Relaxed crystal structures

KTi3Sb4Te (P6/mmm), relaxed in r2SCAN+rVV10:
{"group": "P6/mmm", "cell": {"a": 5.629, "c": 9.04}, "sites": [["K", "1a", 0, 0, 0], ["Ti", "3g", 0.5, 0, 0.5], ["Te", "1b", 0, 0, 0.5], ["Sb", "4h", "1/3", "2/3", 0.2384]]}

KTi2VSb5 (Cmmm), relaxed in r2SCAN+rVV10:
{"group": "Cmmm", "cell": {"a": 5.59, "b": 9.614, "c": 8.964}, "sites": [["K", "2a", 0, 0, 0], ["Sb", "2d", 0, 0, 0.5], ["V", "2c", 0.5, 0, 0.5], ["Ti", "4f", 0.25, 0.25, 0.5], ["Sb", "8n", 0, 0.3364, 0.2417]]}

CsTi6Sb8 (P6/mmm), relaxed in r2SCAN+rVV10:
{"group": "P6/mmm", "cell": {"a": 5.686, "c": 13.855}, "sites": [["Cs", "1a", 0, 0, 0], ["Ti", "6i", 0.5, 0, 0.334], ["Sb", "2e", 0, 0, 0.3395], ["Sb", "4h", "1/3", "2/3", 0.1659], ["Sb", "2d", "1/3", "2/3", 0.5]]}

KTi6Sb8 (P6/mmm), relaxed in r2SCAN+rVV10:
{"group": "P6/mmm", "cell": {"a": 5.675, "c": 13.561}, "sites": [["K", "1a", 0, 0, 0], ["Ti", "6i", 0.5, 0, 0.3302], ["Sb", "2e", 0, 0, 0.3342], ["Sb", "4h", "1/3", "2/3", 0.1578], ["Sb", "2d", "1/3", "2/3", 0.5]]}

KTi6Sb8 (P6/mmm), relaxed in r2SCAN:
{"group": "P6/mmm", "cell": {"a": 5.695, "c": 13.812}, "sites": [["K", "1a", 0, 0, 0], ["Ti", "6i", 0.5, 0, 0.3328], ["Sb", "2e", 0, 0, 0.336], ["Sb", "4h", "1/3", "2/3", 0.1633], ["Sb", "2d", "1/3", "2/3", 0.5]]}

KTi9SnSb10 (P6/mmm), relaxed in r2SCAN+rVV10:
{"group": "P6/mmm", "cell": {"a": 5.708, "c": 18.047}, "sites": [["K", "1a", 0, 0, 0], ["Ti", "6i", 0.5, 0, 0.2466], ["Ti", "3g", 0.5, 0, 0.5], ["Sn", "1b", 0, 0, 0.5], ["Sb", "2e", 0, 0, 0.2489], ["Sb", "4h", "1/3", "2/3", 0.1176], ["Sb", "4h", "1/3", "2/3", 0.3742]]}

KNb6Ga2Sn2Sb4 (P6/mmm), relaxed in r2SCAN+rVV10:
{"group": "P6/mmm", "cell": {"a": 5.667, "c": 13.83}, "sites": [["K", "1a", 0, 0, 0], ["Nb", "6i", 0.5, 0, 0.3233], ["Ga", "2e", 0, 0, 0.3315], ["Sb", "4h", "1/3", "2/3", 0.1537], ["Sn", "2d", "1/3", "2/3", 0.5]]}

CsTi8Sb9 (P-6m2), relaxed in r2SCAN+rVV10:
{"group": "P-6m2", "cell": {"a": 4.049, "c": 30.4}, "sites": [["Cs", "1e", "2/3", "1/3", 0], ["Ti", "2g", 0, 0, 0.1431], ["Ti", "2g", 0, 0, 0.2471], ["Ti", "2g", 0, 0, 0.3479], ["Ti", "2g", 0, 0, 0.4494], ["Sb", "1d", "1/3", "2/3", 0.5], ["Sb", "2h", "1/3", "2/3", 0.0955], ["Sb", "2h", "1/3", "2/3", 0.2978], ["Sb", "2i", "2/3", "1/3", 0.1966], ["Sb", "2i", "2/3", "1/3", 0.3987]]}

CsTi16Sb18 (Pmm2), no spin, relaxed in r2SCAN+rVV10:
{"group": "Pmm2", "cell": {"a": 4.027, "b": 30.704, "c": 6.948}, "sites": [["Cs", "1a", 0, 0, 0.6771], ["Ti", "2g", 0, 0.1434, 0.0015], ["Ti", "2h", 0.5, 0.1424, 0.4987], ["Ti", "2g", 0, 0.2478, -0.0011], ["Ti", "2h", 0.5, 0.2478, 0.501], ["Ti", "2g", 0, 0.3481, 0.0001], ["Ti", "2h", 0.5, 0.3481, 0.4997], ["Ti", "2g", 0, 0.4496, -0.0002], ["Ti", "2h", 0.5, 0.4496, 0.4999], ["Sb", "1b", 0, 0.5, 0.3336], ["Sb", "1d", 0.5, 0.5, 0.8337], ["Sb", "2g", 0, 0.0955, 0.3295], ["Sb", "2h", 0.5, 0.0969, 0.8382], ["Sb", "2g", 0, 0.298, 0.3336], ["Sb", "2h", 0.5, 0.2982, 0.8338], ["Sb", "2g", 0, 0.1966, 0.6652], ["Sb", "2h", 0.5, 0.1972, 0.1673], ["Sb", "2g", 0, 0.3989, 0.6661], ["Sb", "2h", 0.5, 0.3989, 0.1661]]}

KTi6Bi4Sb4 (P6/mmm), relaxed in r2SCAN+rVV10:
{"group": "P6/mmm", "cell": {"a": 5.701, "c": 13.805}, "sites": [["K", "1a", 0, 0, 0], ["Ti", "6i", 0.5, 0, 0.3341], ["Sb", "2e", 0, 0, 0.3375], ["Bi", "4h", "1/3", "2/3", 0.1556], ["Sb", "2d", "1/3", "2/3", 0.5]]}

KTi12Sn2Bi4Sb8 (P6/mmm), relaxed in r2SCAN:
{"group": "P6/mmm", "cell": {"a": 5.76, "c": 23.092}, "sites": [["K", "1a", 0, 0, 0], ["Bi", "4h", "1/3", "2/3", 0.0973], ["Ti", "6i", 0.5, 0, 0.2036], ["Sb", "2e", 0, 0, 0.2037], ["Sb", "4h", "1/3", "2/3", 0.3031], ["Ti", "6i", 0.5, 0, 0.4013], ["Sn", "2e", 0, 0, 0.4007], ["Sb", "2d", "1/3", "2/3", 0.5]]}

KTi12Sn2Bi4Sb8 (P6/mmm), relaxed in r2SCAN+rVV10:
{"group": "P6/mmm", "cell": {"a": 5.738, "c": 22.827}, "sites": [["K", "1a", 0, 0, 0], ["Bi", "4h", "1/3", "2/3", 0.0934], ["Ti", "6i", 0.5, 0, 0.2009], ["Sb", "2e", 0, 0, 0.2014], ["Sb", "4h", "1/3", "2/3", 0.3012], ["Ti", "6i", 0.5, 0, 0.4004], ["Sn", "2e", 0, 0, 0.4001], ["Sb", "2d", "1/3", "2/3", 0.5]]}

KTi12Sn2Bi4Sb8 (P6/mmm), relaxed in r2SCAN+rVV10:
{"group": "P6/mmm", "cell": {"a": 5.696, "c": 23.131}, "sites": [["K", "1a", 0, 0, 0], ["Bi", "4h", "1/3", "2/3", 0.0928], ["Ti", "6i", 0.5, 0, 0.1994], ["Sb", "2e", 0, 0, 0.2005], ["Sb", "4h", "1/3", "2/3", 0.2986], ["Ti", "6i", 0.5, 0, 0.3973], ["Sb", "2e", 0, 0, 0.4008], ["Sn", "2d", "1/3", "2/3", 0.5]]}

KTi12Sn2Bi4Sb8 (Pmm2), relaxed in r2SCAN+rVV10:
{"group": "Pmm2", "cell": {"a": 4.025, "b": 24.11, "c": 6.946}, "sites": [["K", "1a", 0, 0, 0.6736], ["Bi", "2g", 0, 0.106, 0.3263], ["Bi", "2h", 0.5, 0.1077, 0.8412], ["Ti", "2g", 0, 0.1737, 0.0007], ["Ti", "2h", 0.5, 0.1721, 0.4993], ["Sb", "2g", 0, 0.2402, 0.6646], ["Sb", "2h", 0.5, 0.2411, 0.1678], ["Ti", "2g", 0, 0.3058, -0.0013], ["Ti", "2h", 0.5, 0.3058, 0.5013], ["Sb", "2g", 0, 0.3708, 0.3337], ["Sb", "2h", 0.5, 0.3711, 0.8338], ["Ti", "2g", 0, 0.4344, 0.0003], ["Ti", "2h", 0.5, 0.4345, 0.4997], ["Sn", "1b", 0, 0.5, 0.6662], ["Sn", "1d", 0.5, 0.5, 0.1661]]}
